Relaxed structures: amorphous SiO2/HfO2 with an oxide layer of 50% Lu and 50% Th

Each slab has the added oxide between SiO2 below and HfO2 above. Learned potentials melted, quenched and relaxed it. DFT then relaxed only its middle, for up to 12 steps.

A slab (Hf24Lu4O110Si24Th4), relaxed in r2SCAN:
166
Lattice="10.5 0 0 0 10.5 0 0 0 29" pbc="T T F"
O 8.543 4.627 5.142
O 1.223 1.496 5.173
O 0.797 4.043 5.166
O 10.306 6.548 5.164
O 5.775 4.204 5.402
O 3.434 2.932 5.457
O 0.224 9.252 5.501
Si 10.056 5 5.646
Si 1.808 2.898 5.782
Si 1.114 0.074 5.954
Si 7.151 4.893 5.966
O 6.842 6.506 5.998
O 2.092 7.518 5.994
Si 0.482 7.724 6.046
O 2.669 10.062 6.007
O 4.549 8.046 6.304
Si 4.738 3.371 6.36
Si 3.081 8.616 6.642
Si 5.918 7.465 6.935
O 5.706 2.26 7.13
O 0.391 0.531 7.322
O 10.038 4.964 7.277
O 1.788 3.089 7.419
O 7.397 4.171 7.412
O 6.677 8.809 7.417
O 8.363 1.619 7.507
O 4.088 4.281 7.556
O 0.072 7.45 7.621
Si 7.131 2.637 7.897
Si 9.507 0.617 8.13
O 5.611 6.534 8.227
O 2.691 8.867 8.207
O 8.942 9.605 8.234
Si 2.647 4.184 8.292
O 1.87 5.605 8.281
Si 0.286 5.98 8.302
Si 7.537 9.067 8.762
O 7.715 7.545 9.385
O 6.947 2.649 9.508
O 2.147 0.628 9.599
O 9.793 1.201 9.628
Si 2.803 9.679 9.631
O 2.712 3.575 9.749
O 10.12 5.584 9.693
Si 6.343 6.698 9.685
O 4.391 9.856 9.902
O 6.924 9.957 10.008
O 6.487 5.231 10.319
O 5.579 7.702 10.735
Si 6.454 3.682 10.751
Th 1.432 2.236 10.868
Si 5.569 9.337 10.851
O 2.187 8.97 11.016
Lu 8.219 1.387 11.126
O 4.996 3.119 11.187
Si 0.05 5.691 11.235
O 1.515 5.129 11.561
O 10.388 7.255 11.575
O 7.463 3.208 11.863
O 9.859 2.324 12.088
O 9.46 4.937 12.161
O 5.478 9.91 12.328
Si 1.861 9.566 12.506
O 1.704 0.658 12.561
O 7.701 0.206 12.809
O 2.988 2.761 12.817
Si 4.62 2.907 12.76
Si 9.63 3.613 13.093
O 0.407 9.09 13.145
Si 10.292 7.549 13.155
O 5.471 1.744 13.523
O 4.85 4.29 13.558
O 2.965 8.981 13.566
Si 6.221 0.267 13.654
O 0.694 3.654 13.69
Th 2.495 5.222 13.673
O 8.804 7.748 13.716
O 0.661 6.561 14.074
Lu 9.079 9.91 14.332
O 8.674 3.644 14.375
Hf 1.563 1.976 14.613
O 10.256 1.092 14.751
O 5.159 9.986 14.782
Si 3.559 9.688 14.919
O 7.277 0.427 15.138
O 2.761 0.527 15.248
O 3.902 6.146 15.157
O 2.897 3.623 15.463
O 6.494 5.735 15.605
Lu 4.987 4.242 15.694
Th 8.504 6.576 15.842
O 6.833 8.264 15.952
O 9.639 8.696 16.084
O 3.543 8.668 16.209
Th 8.979 2.456 16.331
O 0.754 2.764 16.346
Hf 5.168 7.152 16.394
Hf 6.437 10.117 16.893
O 8.78 4.602 17.07
Hf 2.05 3.811 17.445
O 7.107 1.46 17.543
O 4.836 5.524 17.567
O 1.356 5.606 17.606
O 4.689 0.355 17.673
O 9.787 0.95 17.842
Hf 9.97 9.37 17.876
O 1.445 10.105 17.928
O 8.03 6.796 18.107
O 5.364 8.376 18.138
O 3.909 3.116 18.178
Hf 3.299 9.346 18.211
O 7.924 9.579 18.302
O 1.267 2.877 18.977
Hf 8.36 4.896 19.044
O 10.433 7.931 19.046
O 8.745 2.962 19.085
O 2.755 7.842 19.224
Hf 8.149 1.145 19.345
Hf 4.747 4.677 19.349
Hf 1.058 1.061 19.383
Hf 4.84 1.521 19.351
Hf 1.259 6.521 19.394
Lu 7.016 7.909 19.508
O 5.985 3.086 19.659
O 3.032 0.385 19.811
O 6.511 5.647 19.892
O 9.86 0.112 20.024
O 6.334 0.237 19.96
O 2.906 5.179 19.952
O 9.998 5.395 19.952
O 1.147 1.48 21.581
O 4.653 1.476 21.576
O 8.158 1.476 21.576
O 1.156 6.732 21.59
O 4.663 6.731 21.581
O 8.157 6.729 21.585
O 1.154 4.206 21.779
O 4.657 4.203 21.766
O 8.156 4.202 21.775
O 8.156 9.448 21.777
O 1.152 9.451 21.781
O 4.653 9.451 21.775
Hf 2.903 0.068 22.064
Hf 6.405 0.065 22.058
Hf 9.903 0.069 22.065
Hf 2.907 5.322 22.065
Hf 6.407 5.32 22.063
Hf 9.904 5.321 22.071
Hf 1.153 2.733 23.165
Hf 4.655 2.733 23.157
Hf 8.154 2.729 23.162
Hf 1.154 7.984 23.175
Hf 4.656 7.982 23.168
Hf 8.155 7.981 23.171
O 2.903 1.441 23.532
O 6.406 1.437 23.527
O 9.9 1.438 23.538
O 2.913 6.69 23.54
O 6.406 6.687 23.541
O 9.904 6.689 23.547
O 2.908 3.881 23.587
O 6.402 3.879 23.588
O 9.902 3.88 23.595
O 2.904 9.133 23.595
O 6.404 9.131 23.591
O 9.902 9.132 23.599

A slab (Hf24Lu4O110Si24Th4), relaxed in r2SCAN:
166
Lattice="10.5 0 0 0 10.5 0 0 0 29" pbc="T T F"
O 4.267 8.167 5.046
O 5.078 5.465 5.1
O 4.216 2.88 5.175
O 3.462 0.288 5.289
O 9.48 2.924 5.487
O 6.843 3.628 5.539
O 1.594 2.156 5.569
Si 5.203 6.975 5.726
O 1.657 8.867 5.685
Si 3.172 1.799 5.846
Si 5.261 3.991 5.8
O 6.788 7.422 5.828
Si 3.259 9.254 5.797
O 10.28 0.239 5.922
O 8.656 5.58 6.009
Si 0.085 1.847 6.118
Si 8.335 3.964 6.114
O 9.494 8.159 6.058
Si 0.212 9.227 6.409
Si 8.275 7.118 6.49
O 4.516 6.729 7.165
O 4.916 3.97 7.412
O 3.715 9.208 7.367
O 3.427 1.845 7.457
O 0.013 2.103 7.719
O 8.313 3.641 7.694
O 0.502 9.185 8.027
O 8.092 7.309 8.11
Si 3.869 7.798 8.165
Si 4.4 2.756 8.385
Si 9.313 2.744 8.588
O 2.362 7.375 8.593
O 5.733 1.923 8.78
Si 1.087 8.218 9.178
O 8.321 1.639 9.314
O 4.857 7.919 9.436
O 10.375 7.223 9.528
Si 8.758 7.404 9.609
O 9.917 3.678 9.7
O 3.672 3.138 9.792
Si 6.814 1.685 9.928
O 8.398 8.859 10.305
O 1.428 9.064 10.521
O 6.494 0.228 10.553
O 2.942 0.675 10.634
O 8.291 6.279 10.644
Si 3.004 2.25 11.005
O 6.683 2.93 10.977
Lu 8.447 4.228 11.009
Si 4.865 7.702 11.049
O 1.556 2.903 11.331
Si 7.267 9.517 11.268
Si 2.549 9.794 11.443
O 4.688 6.198 11.523
O 3.737 8.715 11.621
O 6.255 8.32 11.703
Lu 5.299 4.323 12.213
O 3.91 2.437 12.351
O 10.058 4.426 12.432
Si 1.024 3.789 12.573
O 7.886 10.191 12.619
O 7.201 5.042 12.672
O 2.055 5.048 12.822
O 2.163 10.232 12.958
Th 8.808 6.303 13.49
O 1.111 2.738 13.866
O 9.657 0.944 14.05
O 5.016 10.197 13.967
Si 2.056 6.01 14.145
Si 8.557 10.269 14.067
Th 3.529 1.065 14.285
O 4.939 4.227 14.334
O 3.069 7.254 14.303
O 0.615 6.742 14.366
O 9.071 8.749 14.382
Lu 4.946 8.256 14.726
O 8.63 4.634 14.791
Si 0.31 1.738 14.884
O 6.927 7.102 14.857
O 1.42 0.631 15.344
O 2.399 4.912 15.323
O 7.547 0.107 15.36
Si 3.918 4.41 15.582
Th 1.162 8.782 15.571
O 3.388 9.412 16.02
Th 7.039 4.882 16.107
O 10.297 2.467 16.205
O 3.944 2.903 16.256
Hf 7.976 8.228 16.312
O 4.649 5.632 16.398
O 9.032 6.582 16.35
O 7.627 2.561 16.502
O 5.98 8.9 16.573
O 9.755 9.536 16.596
Si 7.197 1.046 16.66
O 5.698 0.959 17.311
Hf 4.533 9.588 17.746
O 1.023 8.221 17.845
O 6.574 6.746 17.873
O 8.171 0.625 17.986
Hf 9.508 2.595 17.979
O 8.375 4.381 18.108
O 3.304 0.768 18.191
O 5.781 4.122 18.19
Hf 4.325 2.576 18.31
O 3.249 4.37 18.319
Lu 9.747 6.048 18.335
O 3.746 7.77 18.288
O 8.634 8.049 18.391
Hf 4.651 5.945 18.474
Hf 9.912 9.651 18.617
O 0.268 1.084 18.744
O 0.342 3.929 18.661
O 6.026 9.456 19.354
Hf 2.111 7.86 19.63
Hf 7.122 4.239 19.73
O 0.853 6.256 19.712
Hf 7.108 7.634 19.682
Hf 2.014 0.645 19.76
Hf 7.039 0.695 19.79
O 5.771 2.263 19.804
Hf 1.893 4.497 19.76
O 8.405 2.497 20.04
O 0.816 9.445 20.046
O 2.925 2.541 20.093
O 5.905 5.965 20.115
O 8.466 5.997 20.161
O 3.284 6.076 20.196
O 3.306 9.576 20.18
O 8.517 9.715 20.238
O 2.071 0.792 21.836
O 7.321 0.789 21.837
O 2.071 4.29 21.838
O 7.318 4.291 21.838
O 2.071 7.791 21.836
O 7.321 7.787 21.836
O 4.599 0.791 22.037
O 9.851 0.788 22.036
O 4.599 4.294 22.037
O 9.849 4.285 22.037
O 4.6 7.792 22.035
O 9.849 7.789 22.034
Hf 3.488 2.542 22.321
Hf 8.738 2.537 22.322
Hf 3.487 6.043 22.321
Hf 8.738 6.038 22.321
Hf 3.488 9.54 22.321
Hf 8.739 9.539 22.321
Hf 0.827 0.787 23.424
Hf 6.074 0.789 23.424
Hf 0.825 4.286 23.424
Hf 6.073 4.291 23.425
Hf 0.824 7.787 23.423
Hf 6.076 7.789 23.423
O 2.122 2.538 23.794
O 4.928 2.543 23.849
O 7.369 2.539 23.793
O 10.181 2.536 23.849
O 2.122 6.041 23.795
O 4.931 6.043 23.848
O 7.373 6.042 23.796
O 10.182 6.037 23.846
O 2.122 9.539 23.794
O 4.93 9.54 23.848
O 7.371 9.542 23.793
O 10.181 9.537 23.848

A slab (Hf24Lu4O110Si24Th4), relaxed in r2SCAN:
166
Lattice="10.5 0 0 0 10.5 0 0 0 29" pbc="T T F"
O 6.141 0.869 5.017
O 4.824 8.987 5.138
O 6.362 3.542 5.244
O 5.346 5.989 5.195
O 8.602 1.873 5.304
O 3.577 0.885 5.637
Si 7.016 2.098 5.644
Si 4.957 0.007 5.745
O 0.947 1.643 5.778
O 10.083 3.88 5.767
O 9.335 6.486 5.828
Si 5.143 7.518 5.805
O 1.465 5.712 5.871
Si 9.977 2.309 6.113
Si 5.979 4.816 6.173
Si 10.425 5.354 6.323
O 6.708 7.78 6.285
O 1.809 9.721 6.43
Si 2.174 0.802 6.458
Si 7.979 6.825 6.703
O 3.753 7.246 6.668
O 7.331 5.355 6.893
Si 2.366 6.455 7.022
O 6.782 2.084 7.256
O 5.356 10.391 7.343
O 5.014 4.557 7.454
O 1.222 7.476 7.567
O 9.706 1.882 7.659
Si 1.21 9.049 7.777
O 10.347 5.186 7.939
O 8.545 7.534 8.023
Si 6.513 0.741 8.114
O 2.41 1.189 8.054
O 2.702 5.34 8.149
O 10.334 9.829 8.052
O 7.905 10.429 8.132
Si 9.359 0.531 8.493
Si 4.13 4.897 8.77
O 2.031 9.464 9.169
Si 2.399 0.521 9.527
Si 10.442 4.926 9.534
O 4.719 6.202 9.477
O 6.067 1.182 9.599
Si 8.486 7.226 9.643
O 4.043 3.671 9.802
O 9.878 3.448 10.004
O 7.185 6.379 10.031
O 9.357 0.939 10.092
O 9.692 6.223 10.143
O 1.399 4.81 10.213
O 1.34 1.446 10.369
O 8.578 8.581 10.437
O 3.722 0.388 10.472
Si 10.397 2.102 10.738
Si 5.739 6.378 10.736
Si 5.203 0.95 10.979
O 2.64 6.886 11.28
Si 4.46 3.83 11.385
O 5.615 4.939 11.549
Si 1.995 5.47 11.562
O 5.406 7.666 11.577
Lu 8.22 10.18 11.637
O 4.96 2.349 11.782
O 6.066 10.425 11.843
O 3.115 4.363 12.172
O 10.111 2.075 12.321
Th 3.488 8.588 12.476
O 0.883 5.504 12.72
O 9.858 9.42 12.794
Lu 10.313 7.337 13.42
O 4.104 0.004 13.649
O 7.971 0.057 13.793
O 1.782 8.034 13.813
Si 0.119 2.22 13.922
O 1.752 2.295 13.952
O 4.716 7.986 14.188
Si 9.434 10.006 14.318
Lu 6.107 9.73 14.406
O 10.172 3.584 14.638
O 7.741 7.87 14.633
O 10.227 0.874 14.714
Th 1.937 4.57 14.707
O 0.106 6.24 15.226
O 10.215 8.818 15.151
O 4.125 3.265 15.274
Th 3.381 1.122 15.354
O 2.715 6.407 15.731
O 5.55 0.648 15.916
O 5.636 5.664 15.956
Hf 4.58 7.228 16.022
Hf 1.259 7.952 16.091
Si 7.703 8.209 16.212
O 2.748 9.451 16.336
O 7.621 3.849 16.401
O 8.287 9.721 16.382
O 6.062 8.584 16.499
Hf 5.626 3.86 16.615
O 1.258 4.144 16.817
Th 9.456 4.88 16.757
O 8.199 7.1 17.332
O 3.86 1.365 17.761
O 3.991 4.109 17.847
O 0.8 6.565 17.752
O 0.678 9.062 17.777
Hf 5.95 0.095 17.908
O 7.634 1.319 17.921
O 3.805 6.828 17.887
O 0.762 1.14 17.959
Hf 2.406 5.256 18.179
Lu 9.327 10.372 18.168
Hf 2.367 10.28 18.363
O 4.375 9.5 18.631
O 6.078 3.519 18.721
O 9.455 3.572 18.793
O 7.137 9.322 18.828
Hf 4.096 2.609 19.343
Hf 0.584 2.44 19.448
Hf 7.693 2.551 19.402
O 2.179 3.706 19.495
Hf 7.784 7.58 19.466
Hf 0.538 7.716 19.468
Hf 4.066 7.79 19.569
O 9.435 8.871 19.673
O 5.775 1.255 19.835
O 2.237 8.895 19.78
O 2.44 1.193 19.941
O 2.386 6.379 19.95
O 9.408 6.357 19.917
O 5.897 6.809 19.902
O 9.391 1.256 19.973
O 0.629 2.377 21.59
O 4.122 2.38 21.588
O 7.63 2.377 21.587
O 0.627 7.626 21.585
O 4.122 7.629 21.585
O 7.63 7.627 21.583
O 0.633 5.099 21.781
O 4.13 5.103 21.78
O 7.632 5.101 21.775
O 0.631 10.35 21.78
O 4.13 10.354 21.779
O 7.631 10.352 21.781
Hf 2.38 0.971 22.073
Hf 5.882 0.969 22.071
Hf 9.382 0.968 22.073
Hf 2.38 6.22 22.071
Hf 5.882 6.219 22.066
Hf 9.383 6.218 22.068
Hf 0.631 3.633 23.174
Hf 4.13 3.636 23.171
Hf 7.633 3.635 23.168
Hf 0.63 8.882 23.17
Hf 4.13 8.885 23.169
Hf 7.631 8.881 23.168
O 2.38 2.344 23.545
O 5.88 2.344 23.539
O 9.381 2.341 23.543
O 2.378 7.593 23.541
O 5.881 7.593 23.534
O 9.38 7.59 23.537
O 2.383 4.786 23.601
O 5.884 4.784 23.595
O 9.38 4.784 23.597
O 2.382 10.035 23.599
O 5.881 10.033 23.598
O 9.382 10.031 23.599

A slab (Hf24Lu4O110Si24Th4), relaxed in r2SCAN:
166
Lattice="10.5 0 0 0 10.5 0 0 0 29" pbc="T T F"
O 1.266 4.502 5.064
O 9.204 5.132 5.241
O 0.423 7.21 5.173
O 2.024 1.841 5.39
O 6.231 4.824 5.429
O 7.524 7.031 5.498
O 1.295 9.807 5.457
Si 0.225 5.643 5.629
O 9.134 9.117 5.612
O 6.347 9.361 5.579
O 3.734 3.728 5.773
Si 7.704 5.474 5.835
Si 2.143 3.384 5.893
Si 0.193 8.676 5.897
O 3.873 10.435 5.981
Si 2.305 0.413 6.123
Si 7.675 8.526 6.059
Si 4.957 4.532 6.457
Si 5.14 9.681 6.654
O 4.251 5.845 7.096
O 0.579 5.734 7.222
O 1.551 3.405 7.435
O 7.866 5.01 7.384
O 4.654 8.32 7.393
O 0.396 8.59 7.489
O 2.048 0.667 7.707
O 5.615 3.677 7.674
O 7.579 8.41 7.685
O 5.914 10.472 7.856
O 7.849 2.363 8.123
Si 7.139 3.821 8.203
Si 4.088 7.032 8.183
Si 1.022 4.642 8.347
O 2.556 7.418 8.534
Si 7.001 9.549 8.679
Si 1.189 8.236 8.837
O 8.38 10.386 8.8
O 10.336 1.453 9.004
Si 1.275 0.729 9.102
Si 8.703 1.429 9.148
O 10.259 4.353 9.391
O 2.181 5.106 9.386
O 4.862 6.791 9.591
O 1.248 9.672 9.614
O 6.946 4.127 9.74
O 0.615 7.205 9.956
O 2.211 1.584 10.106
O 6.628 9.255 10.241
O 4.481 0.21 10.64
Si 1.677 6.113 10.586
O 8.234 1.57 10.68
Si 9.889 4.792 10.954
Si 3.258 1.128 11.249
O 8.664 5.765 11.179
Si 4.511 6.853 11.188
O 2.917 6.712 11.385
Si 5.488 9.684 11.35
O 0.786 5.287 11.634
Lu 7.06 4.536 11.657
O 4.792 8.322 11.815
O 9.502 3.5 11.924
Lu 8.343 0.081 12.069
O 3.875 2.335 12.078
O 5.302 5.761 12.059
O 2.44 0.134 12.256
O 6.274 10.306 12.661
O 9.676 9.051 12.79
O 9.442 1.353 13.396
Si 9.88 2.934 13.396
O 6.264 3.683 13.559
Lu 4.847 2.155 13.89
O 0.929 2.851 13.858
Th 1.257 0.318 13.996
O 9.44 6.506 14
Si 9.867 8.058 14.028
O 6.238 7.338 14.232
O 9.15 3.911 14.483
Th 5.244 5.414 14.569
O 0.902 8.31 14.553
O 2.817 5.748 14.683
O 2.729 1.476 15.101
Si 9.27 5.375 15.176
O 3.5 9.125 15.19
Th 5.826 9.112 15.245
O 5.288 0.704 15.323
O 8.945 8.696 15.264
O 4.163 3.542 15.428
Lu 2.043 3.789 15.501
Hf 2.488 7.481 15.584
O 10.465 0.424 15.976
O 7.849 5.611 15.968
O 0.153 5.483 16.081
O 7.714 0.14 16.242
Si 9.17 9.98 16.209
O 4.445 6.902 16.396
Th 3.857 1.072 17.065
O 1.757 2.368 17.457
O 1.88 7.409 17.513
O 5.899 2.04 17.732
O 5.607 9.841 17.734
O 5.649 4.661 17.812
O 2.325 4.877 17.824
O 9.5 9.604 17.769
O 2.124 10.151 17.851
O 9.254 4.469 18.016
Hf 7.508 5.641 17.983
Hf 0.477 0.863 18.115
O 9.089 1.671 18.052
Hf 7.27 0.733 18.193
Hf 0.368 5.943 18.175
Hf 4.106 5.983 18.157
O 8.999 7.005 18.316
O 6.214 7.092 18.593
O 3.832 2.27 19.21
Hf 2.179 3.413 19.331
Hf 2.188 8.748 19.314
Hf 5.628 3.284 19.381
O 3.806 7.501 19.404
Hf 5.496 8.749 19.431
Hf 9.133 3.155 19.486
Hf 9.382 8.578 19.484
O 0.567 7.464 19.637
O 0.508 2.2 19.673
O 7.449 9.713 19.744
O 7.33 2.093 19.792
O 7.417 4.661 19.836
O 0.515 4.761 19.842
O 0.402 10.013 19.844
O 3.98 4.722 19.883
O 3.881 9.939 19.921
O 5.686 3.543 21.531
O 9.182 3.547 21.528
O 2.182 3.552 21.528
O 2.177 8.798 21.527
O 5.683 8.794 21.533
O 9.174 8.797 21.531
O 2.183 0.822 21.729
O 5.683 0.819 21.736
O 9.18 0.822 21.732
O 2.18 6.074 21.713
O 5.679 6.068 21.721
O 9.178 6.072 21.718
Hf 0.429 4.957 22.006
Hf 3.928 4.955 22.011
Hf 7.429 4.953 22.011
Hf 0.429 10.208 22.017
Hf 3.93 10.208 22.023
Hf 7.431 10.205 22.024
Hf 2.183 2.294 23.114
Hf 5.684 2.29 23.118
Hf 9.184 2.293 23.116
Hf 2.179 7.538 23.107
Hf 5.681 7.535 23.111
Hf 9.178 7.536 23.11
O 0.433 1.142 23.545
O 0.431 3.582 23.479
O 3.93 3.581 23.483
O 7.434 3.58 23.486
O 0.43 6.386 23.533
O 3.927 6.386 23.537
O 7.429 6.384 23.538
O 0.425 8.827 23.482
O 3.925 8.826 23.485
O 7.428 8.824 23.491
O 3.932 1.142 23.55
O 7.434 1.14 23.552

A slab (Hf24Lu4O110Si24Th4), relaxed in r2SCAN:
166
Lattice="10.5 0 0 0 10.5 0 0 0 30" pbc="T T F"
O 4.432 2.27 5.471
O 1.666 3.479 5.588
O 6.175 0.134 5.756
O 9.395 3.806 5.815
O 7.003 2.709 5.889
O 8.606 9.774 6.14
Si 5.783 1.675 6.198
Si 3.135 2.977 6.204
O 7.207 5.324 6.431
O 6.801 7.912 6.413
Si 0.353 3.848 6.539
Si 7.929 3.869 6.542
O 0.163 8.031 6.463
Si 7.053 9.508 6.583
O 0.58 0.2 6.697
O 3.737 4.37 6.769
O 2.503 6.864 6.916
Si 10.016 9.482 6.88
O 2.725 1.775 7.21
O 0.433 5.36 7.156
Si 6.63 6.561 7.318
Si 0.928 6.899 7.369
Si 3.577 5.791 7.515
O 5.041 6.431 7.607
Si 1.262 1.297 7.699
O 0.365 2.667 7.686
O 5.627 1.62 7.833
O 8.175 3.65 8.128
O 6.676 9.743 8.156
O 9.646 9.429 8.448
O 7.392 6.573 8.763
Si 6.426 0.661 8.89
O 2.892 5.455 8.946
O 0.65 7.372 8.924
O 1.536 0.612 9.128
O 7.923 1.244 9.153
Si 8.23 2.811 9.46
Si 10.087 8.41 9.647
O 2.772 2.946 9.915
O 9.665 3.081 10.122
O 5.636 0.381 10.226
Si 2.926 4.54 10.262
O 8.677 7.931 10.335
Si 2.162 1.508 10.41
Si 7.504 6.795 10.387
O 7.092 3.288 10.542
O 4.342 4.933 10.931
O 0.372 9.025 10.938
O 5.978 7.088 10.953
O 3.345 0.819 11.306
O 1.742 4.96 11.266
O 0.895 1.695 11.375
Si 4.918 0.602 11.645
Si 10.035 2.522 11.598
O 8.019 5.784 11.573
Si 4.962 6.123 11.853
O 8.597 1.747 12.019
Si 7.202 2.663 12.029
O 5.744 1.929 12.303
O 10.401 3.745 12.582
Si 0.182 9.029 12.551
O 5.274 9.899 12.614
O 3.89 7.005 12.654
Si 1.384 4.412 12.764
O 5.771 5.165 12.923
O 0.023 0.062 13.04
Si 7.429 5.52 13.149
O 9.301 8.306 13.067
O 2.542 3.419 13.306
O 7.491 3.63 13.255
O 1.293 8.267 13.434
Th 7.149 9.14 13.606
O 6.935 7.046 13.736
O 1.225 5.672 13.777
O 8.671 5.486 14.307
Hf 2.785 7.11 14.318
Si 10.073 0.632 14.477
Th 4.495 3.344 14.474
O 9.951 2.181 14.6
Lu 10.112 6.993 14.644
O 8.541 0.031 14.89
O 3.571 5.433 15.1
O 4.815 1.134 15.189
Lu 8.665 3.62 15.331
O 6.35 3.631 15.683
O 6.218 9.067 15.679
O 0.406 10.403 15.658
O 3.304 8.647 15.832
O 1.395 6.938 15.975
O 8.874 7.919 16.204
Hf 4.652 10.078 16.328
O 0.078 3.938 16.588
O 3.431 3.147 16.686
Lu 2.061 4.892 16.67
Hf 9.33 9.82 16.738
Th 6.596 7.297 17.253
O 8.262 3.243 17.45
Hf 2.343 7.888 17.605
Th 6.089 2.974 17.812
O 3.432 6.296 17.929
O 0.388 9.036 17.897
O 8.891 0.837 18.011
O 4.419 0.878 17.969
O 5.771 5.3 17.973
O 5.123 8.796 18.079
Hf 10.086 2.749 18.168
O 1.115 1.258 18.26
O 8.309 6.241 18.317
O 8.02 8.932 18.436
Hf 2.904 2.235 18.468
O 0.898 6.556 18.459
O 1.602 3.809 18.684
Hf 9.686 7.649 18.85
O 2.574 9.074 19.284
O 4.198 3.496 19.36
O 9.769 3.977 19.717
Hf 4.557 5.414 19.674
O 6.777 3.557 19.821
Lu 4.535 10.117 19.782
Hf 1.034 10.344 19.78
Hf 8.303 10.49 19.843
Hf 7.972 5.033 19.936
Hf 0.992 5.22 19.961
O 6.441 0.652 20.156
O 9.883 9.112 20.237
O 2.808 1.043 20.275
O 9.887 1.187 20.36
O 2.791 6.096 20.446
O 6.309 6.349 20.357
O 9.805 6.382 20.45
O 1.096 5.121 22.016
O 4.595 5.124 22.014
O 8.104 5.122 22.015
O 1.097 10.371 22.015
O 4.598 10.375 22.015
O 8.104 10.371 22.015
O 1.096 2.399 22.211
O 4.593 2.402 22.208
O 8.094 2.399 22.213
O 1.093 7.649 22.214
O 8.09 7.648 22.213
O 4.593 7.651 22.211
Hf 2.844 1.288 22.498
Hf 6.343 1.29 22.499
Hf 9.845 1.286 22.498
Hf 2.842 6.539 22.5
Hf 6.341 6.538 22.501
Hf 9.842 6.536 22.501
Hf 1.096 3.873 23.6
Hf 4.594 3.874 23.598
Hf 8.097 3.873 23.599
Hf 1.094 9.124 23.6
Hf 4.593 9.124 23.6
Hf 8.094 9.123 23.6
O 2.846 2.727 24.024
O 6.342 2.728 24.024
O 9.845 2.727 24.022
O 2.844 5.169 23.973
O 6.345 5.167 23.97
O 9.846 5.167 23.975
O 2.844 7.978 24.026
O 6.339 7.977 24.028
O 9.841 7.976 24.025
O 2.843 10.418 23.971
O 6.346 10.418 23.97
O 9.846 10.416 23.973
